Relaxed structures: Cmcm ScGe(001) on Cmc21 Zn2PN3(100)

4 cells of ScGe(001) on 3 of Zn2PN3(100), with [1-10] along [010]; the film is strained by +1.6% and −2.1% in the plane and +0.9% along its normal. The learned potential PET-MAD placed the film on the substrate, for up to three pairs of terminations. DFT then relaxed up to 6 Å on each side of the interface, with the rest of the substrate held and the rest of the film rigid, and the same atoms of each slab alone.

The interface (28 Ge, 72 N, 24 P, 28 Sc and 48 Zn atoms), relaxed in r2SCAN+rVV10:
200
Lattice="0 5.4378 0 -14.7597 0 0 0 0 44.8" pbc="T T F"
N -12.772 1.644 7.201
N -7.852 1.644 7.201
N -2.932 1.644 7.201
N -10.313 3.795 7.202
N -5.393 3.795 7.202
N -0.473 3.795 7.202
Zn -14.667 1.952 7.288
Zn -9.748 1.952 7.288
Zn -4.828 1.952 7.288
Zn -12.206 3.486 7.29
Zn -7.286 3.486 7.29
Zn -2.366 3.486 7.29
N -10.65 0.652 8.571
N -5.73 0.652 8.571
N -0.811 0.652 8.571
P -12.366 0.882 8.552
P -7.446 0.882 8.552
P -2.526 0.882 8.552
P -9.906 4.558 8.552
P -4.986 4.558 8.552
P -0.066 4.558 8.552
N -13.11 4.788 8.572
N -8.19 4.788 8.572
N -3.27 4.788 8.572
N -12.762 1.648 9.93
N -7.843 1.648 9.93
N -2.923 1.648 9.93
N -10.303 3.79 9.929
N -5.383 3.79 9.929
N -0.463 3.79 9.929
Zn -14.755 1.855 10.153
Zn -9.835 1.855 10.153
Zn -4.915 1.855 10.153
Zn -12.294 3.583 10.153
Zn -7.375 3.583 10.153
Zn -2.455 3.583 10.153
Zn -12.303 0.866 11.702
Zn -7.383 0.866 11.702
Zn -2.463 0.866 11.702
Zn -9.845 4.571 11.703
Zn -4.925 4.571 11.703
Zn -0.005 4.571 11.703
N -10.309 1.066 11.907
N -5.39 1.066 11.907
N -0.47 1.066 11.907
N -12.77 4.371 11.907
N -7.85 4.371 11.907
N -2.93 4.371 11.907
P -9.902 1.851 13.251
P -4.982 1.851 13.251
P -0.062 1.851 13.251
N -13.121 2.075 13.251
N -8.201 2.075 13.251
N -3.281 2.075 13.251
N -10.661 3.363 13.251
N -5.741 3.363 13.251
N -0.821 3.363 13.251
P -12.362 3.587 13.251
P -7.442 3.587 13.251
P -2.522 3.587 13.251
N -10.309 1.066 14.594
N -5.39 1.066 14.594
N -0.47 1.066 14.594
N -12.77 4.371 14.594
N -7.85 4.371 14.594
N -2.93 4.371 14.594
Zn -12.3 0.866 14.784
Zn -7.38 0.866 14.784
Zn -2.46 0.866 14.784
Zn -9.84 4.572 14.784
Zn -4.92 4.572 14.784
Zn -0.001 4.572 14.784
Zn -9.84 1.853 16.371
Zn -4.92 1.853 16.371
Zn -0.001 1.853 16.371
Zn -12.3 3.584 16.371
Zn -7.38 3.584 16.371
Zn -2.46 3.584 16.371
N -12.77 1.653 16.561
N -7.85 1.653 16.561
N -2.93 1.653 16.561
N -10.309 3.785 16.561
N -5.39 3.785 16.561
N -0.47 3.785 16.561
N -10.661 0.644 17.905
N -5.741 0.644 17.905
N -0.821 0.644 17.905
P -12.362 0.868 17.905
P -7.442 0.868 17.905
P -2.522 0.868 17.905
P -9.902 4.57 17.905
P -4.982 4.57 17.905
P -0.062 4.57 17.905
N -13.121 4.794 17.905
N -8.201 4.794 17.905
N -3.281 4.794 17.905
N -12.78 1.649 19.248
N -5.408 3.784 19.248
N -0.479 3.779 19.249
N -7.852 1.659 19.251
N -2.933 1.66 19.251
N -10.294 3.78 19.253
Zn -4.922 1.861 19.411
Zn -12.285 3.569 19.402
Zn -2.46 3.59 19.439
Zn -9.849 1.844 19.453
Zn -0.006 1.848 19.468
Zn -7.404 3.598 19.458
Zn -12.299 0.831 21
Zn -7.384 0.873 21.01
Zn -2.475 0.896 21.04
Zn -14.758 4.571 21.017
Zn -4.922 4.573 21.001
N -12.786 4.341 21.14
Zn -9.859 4.564 21.059
N -10.312 1.042 21.227
N -5.375 1.064 21.185
N -2.936 4.401 21.202
N -0.504 1.053 21.26
N -7.862 4.397 21.26
P -4.97 1.849 22.525
P -9.934 1.89 22.548
N -13.123 2.037 22.513
N -8.211 2.07 22.536
N -10.681 3.364 22.478
N -5.75 3.35 22.513
P -12.352 3.567 22.495
P -0.058 1.842 22.595
N -3.281 2.134 22.593
N -0.842 3.368 22.572
P -7.458 3.579 22.582
P -2.536 3.668 22.576
N -12.822 4.335 23.805
N -5.389 1.028 23.862
N -2.942 4.521 23.895
Zn -12.313 0.784 23.971
Zn -7.37 0.905 24.017
N -0.406 1.095 24.006
N -10.348 1.201 23.95
N -7.759 4.297 24.02
Zn -5.004 4.467 24.051
Zn -0.022 4.475 24.061
Zn -2.435 1.155 24.249
Zn -9.635 4.878 24.752
Ge -4.678 1.888 25.667
Sc -10.608 2.027 25.917
Sc -7.064 3.61 26.015
Sc -3.139 4.504 25.984
Sc -14.46 0.949 26.072
Ge -11.984 4.79 26.08
Ge -7.992 0.926 26.335
Ge -0.571 3.577 26.272
Ge -12.277 1.05 28.043
Ge -4.899 3.704 28.009
Sc -9.697 5.04 28.017
Sc -5.923 0.925 28.056
Sc -2.283 2.258 28.052
Ge -8.688 2.506 28.052
Sc -13.338 3.653 28.149
Ge -1.259 5.143 28.054
Ge -4.295 2.102 29.944
Ge -7.98 0.741 29.965
Sc -14.338 0.868 29.98
Sc -10.664 2.236 29.989
Ge -0.605 3.427 29.993
Sc -6.939 3.595 29.954
Ge -11.666 4.838 29.968
Sc -3.294 4.929 29.965
Sc -5.968 0.974 31.885
Ge -12.338 1.095 31.887
Sc -2.278 2.333 31.885
Ge -8.648 2.454 31.887
Sc -13.347 3.693 31.885
Ge -4.958 3.813 31.887
Sc -9.657 5.052 31.885
Ge -1.268 5.173 31.887
Ge -7.994 0.773 33.767
Sc -14.364 0.911 33.755
Ge -4.304 2.132 33.767
Sc -10.674 2.27 33.755
Ge -0.614 3.492 33.767
Sc -6.984 3.629 33.755
Ge -11.684 4.851 33.767
Sc -3.294 4.989 33.755
Sc -6.003 1.06 35.712
Ge -12.354 1.153 35.667
Sc -2.313 2.42 35.712
Ge -8.664 2.513 35.667
Sc -13.383 3.779 35.712
Ge -4.974 3.872 35.667
Sc -9.693 5.139 35.712
Ge -1.284 5.232 35.667
Sc -14.366 0.924 37.502
Sc -10.676 2.284 37.502
Sc -6.986 3.643 37.502
Sc -3.296 5.003 37.502
Ge -8.106 1.06 37.668
Ge -4.416 2.419 37.668
Ge -0.726 3.779 37.668
Ge -11.795 5.138 37.668

The strained slab of Cmcm ScGe(001) alone (28 Ge and 28 Sc atoms), relaxed in r2SCAN+rVV10:
56
Lattice="0 5.4378 0 -14.7597 0 0 0 0 25.6" pbc="T T F"
Ge -8.129 1.017 6.975
Ge -4.44 2.376 6.975
Ge -0.75 3.735 6.975
Ge -11.82 5.095 6.975
Sc -14.39 0.891 7.159
Sc -10.7 2.25 7.158
Sc -7.01 3.611 7.159
Sc -3.32 4.97 7.159
Sc -6.018 0.999 8.956
Ge -12.362 1.074 8.983
Ge -8.672 2.434 8.983
Sc -2.328 2.358 8.956
Sc -13.398 3.718 8.956
Ge -4.982 3.793 8.984
Sc -9.708 5.077 8.956
Ge -1.292 5.152 8.984
Ge -8.004 0.702 10.894
Sc -14.381 0.855 10.904
Ge -4.314 2.062 10.894
Sc -10.691 2.215 10.904
Ge -0.624 3.421 10.894
Sc -7.001 3.574 10.904
Ge -11.694 4.78 10.893
Sc -3.311 4.934 10.904
Sc -5.989 0.935 12.801
Ge -12.359 1.056 12.803
Sc -2.299 2.295 12.801
Ge -8.669 2.415 12.803
Sc -13.368 3.654 12.801
Ge -4.979 3.775 12.803
Sc -9.678 5.014 12.801
Ge -1.289 5.134 12.803
Ge -8.015 0.734 14.683
Sc -14.385 0.872 14.671
Ge -4.325 2.094 14.683
Sc -10.695 2.231 14.671
Ge -0.635 3.453 14.683
Sc -7.005 3.591 14.671
Ge -11.705 4.813 14.683
Sc -3.315 4.95 14.671
Sc -6.024 1.022 16.628
Ge -12.375 1.115 16.582
Sc -2.334 2.381 16.628
Ge -8.685 2.474 16.582
Sc -13.404 3.74 16.628
Ge -4.995 3.833 16.582
Sc -9.714 5.1 16.628
Ge -1.305 5.193 16.582
Sc -14.387 0.886 18.418
Sc -10.697 2.245 18.418
Sc -7.007 3.605 18.418
Sc -3.317 4.964 18.418
Ge -8.127 1.021 18.584
Ge -4.437 2.381 18.584
Ge -0.747 3.74 18.584
Ge -11.816 5.099 18.584
